Relaxed structures: Hf4C3S

One point defect at a time was put into Hf4C3S: Hf vacancy (3-fold site); H interstitial. The perfect cell has 32 atoms. Its lattice was held, and the atoms relaxed.

Hf4C3S (R-3m), relaxed in r2SCAN+D3(BJ):
{"group": "R-3m", "cell": {"a": 3.343, "c": 33.816}, "sites": [["C", "3a", 0, 0, 0], ["C", "6c", 0, 0, 0.2534], ["Hf", "6c", 0, 0, 0.1119], ["Hf", "6c", 0, 0, 0.3706], ["S", "3b", 0, 0, 0.5]]}

A neutral Hf vacancy (3-fold site) in Hf4C3S (R-3m), 32-atom cell, relaxed in r2SCAN:
{"group": "R3m", "cell": {"a": 6.707, "c": 33.982}, "sites": [["C", "3a", 0, 0, 0.2473], ["C", "3a", 0, 0, 0.5012], ["C", "3a", 0, 0, 0.7536], ["C", "9b", 0.0007, 0.5003, 0.7535], ["C", "9b", 0.1678, 0.3355, 0.8332], ["C", "9b", 0.175, 0.35, 0.5788], ["Hf", "3a", 0, 0, 0.1295], ["Hf", "3a", 0, 0, 0.386], ["Hf", "3a", 0, 0, 0.8702], ["Hf", "9b", 0.0009, 0.5004, 0.1288], ["Hf", "9b", 0.0028, 0.5014, 0.3865], ["Hf", "9b", 0.007, 0.5035, 0.6117], ["Hf", "9b", 0.1702, 0.3403, 0.2058], ["S", "3a", 0, 0, 0], ["S", "9b", 0.167, 0.3339, 0.3352]]}

A neutral Hf vacancy (3-fold site) in Hf4C3S (R-3m), 32-atom cell, relaxed in PBEsol:
{"group": "R3m", "cell": {"a": 6.659, "c": 33.67}, "sites": [["C", "3a", 0, 0, 0.253], ["C", "3a", 0, 0, 0.7461], ["C", "3a", 0, 0, 0.9989], ["C", "9b", 0.0019, 0.501, 0.0001], ["C", "9b", 0.0144, 0.5072, 0.2544], ["C", "9b", 0.1669, 0.3338, 0.0796], ["Hf", "3a", 0, 0, 0.1143], ["Hf", "3a", 0, 0, 0.3707], ["Hf", "3a", 0, 0, 0.6296], ["Hf", "9b", 0.0064, 0.5032, 0.6275], ["Hf", "9b", 0.1672, 0.3343, 0.7047], ["Hf", "9b", 0.168, 0.3359, 0.4471], ["Hf", "9b", 0.1697, 0.3394, 0.2212], ["S", "3a", 0, 0, 0.4999], ["S", "9b", 0.0024, 0.5012, 0.4987]]}

A neutral Hf vacancy (3-fold site) in Hf4C3S (R-3m), 32-atom cell, relaxed in r2SCAN+D3(BJ):
{"group": "R3m", "cell": {"a": 6.686, "c": 33.816}, "sites": [["C", "3a", 0, 0, 0.2464], ["C", "3a", 0, 0, 0.4988], ["C", "3a", 0, 0, 0.7526], ["C", "9b", 0.0022, 0.5011, 0.5001], ["C", "9b", 0.0157, 0.5079, 0.7544], ["C", "9b", 0.167, 0.3339, 0.5798], ["Hf", "3a", 0, 0, 0.1297], ["Hf", "3a", 0, 0, 0.6142], ["Hf", "3a", 0, 0, 0.8705], ["Hf", "9b", 0.007, 0.5035, 0.1274], ["Hf", "9b", 0.1671, 0.3343, 0.2046], ["Hf", "9b", 0.168, 0.3361, 0.947], ["Hf", "9b", 0.17, 0.34, 0.7214], ["S", "3a", 0, 0, 0.9999], ["S", "9b", 0.0015, 0.5008, 0.9985]]}

A neutral H interstitial in Hf4C3S (R-3m), 32-atom cell, relaxed in r2SCAN:
{"group": "R3m", "cell": {"a": 6.707, "c": 33.982}, "sites": [["C", "3a", 0, 0, 0.2458], ["C", "3a", 0, 0, 0.5003], ["C", "3a", 0, 0, 0.7612], ["C", "9b", 0.0008, 0.5004, 0.2459], ["C", "9b", 0.0028, 0.5014, 0.7524], ["C", "9b", 0.1673, 0.3345, 0.8335], ["H", "3a", 0, 0, 0.7001], ["Hf", "3a", 0, 0, 0.1286], ["Hf", "3a", 0, 0, 0.388], ["Hf", "3a", 0, 0, 0.6114], ["Hf", "3a", 0, 0, 0.871], ["Hf", "9b", 0.0011, 0.5006, 0.8703], ["Hf", "9b", 0.0171, 0.5085, 0.3881], ["Hf", "9b", 0.1667, 0.3334, 0.9447], ["Hf", "9b", 0.1682, 0.3364, 0.4631], ["S", "3a", 0, 0, 0.9993], ["S", "9b", 0.0078, 0.5039, 0.9973]]}

A neutral H interstitial in Hf4C3S (R-3m), 32-atom cell, relaxed in PBEsol:
{"group": "R3m", "cell": {"a": 6.659, "c": 33.67}, "sites": [["C", "3a", 0, 0, 0.2544], ["C", "3a", 0, 0, 0.7392], ["C", "3a", 0, 0, 0.9998], ["C", "9b", 0.0011, 0.5005, 0.9999], ["C", "9b", 0.167, 0.3341, 0.5877], ["C", "9b", 0.1678, 0.3356, 0.0805], ["H", "3a", 0, 0, 0.8003], ["Hf", "3a", 0, 0, 0.1123], ["Hf", "3a", 0, 0, 0.3714], ["Hf", "3a", 0, 0, 0.629], ["Hf", "3a", 0, 0, 0.8884], ["Hf", "9b", 0.0001, 0.5, 0.8884], ["Hf", "9b", 0.0025, 0.5012, 0.3705], ["Hf", "9b", 0.1671, 0.3343, 0.9629], ["Hf", "9b", 0.1742, 0.3484, 0.4455], ["S", "3a", 0, 0, 0.5005], ["S", "9b", 0.17, 0.3401, 0.8357]]}

A neutral H interstitial in Hf4C3S (R-3m), 32-atom cell, relaxed in r2SCAN+D3(BJ):
{"group": "R3m", "cell": {"a": 6.686, "c": 33.816}, "sites": [["C", "3a", 0, 0, 0.2389], ["C", "3a", 0, 0, 0.4997], ["C", "3a", 0, 0, 0.7542], ["C", "9b", 0.0012, 0.5006, 0.4999], ["C", "9b", 0.1671, 0.3342, 0.0874], ["C", "9b", 0.1681, 0.3361, 0.5809], ["H", "3a", 0, 0, 0.3], ["Hf", "3a", 0, 0, 0.129], ["Hf", "3a", 0, 0, 0.3885], ["Hf", "3a", 0, 0, 0.6121], ["Hf", "3a", 0, 0, 0.8715], ["Hf", "9b", 0, 0.5, 0.3885], ["Hf", "9b", 0.0028, 0.5014, 0.8704], ["Hf", "9b", 0.1672, 0.3344, 0.463], ["Hf", "9b", 0.1751, 0.3502, 0.9455], ["S", "3a", 0, 0, 0.0006], ["S", "9b", 0.1706, 0.3412, 0.3359]]}
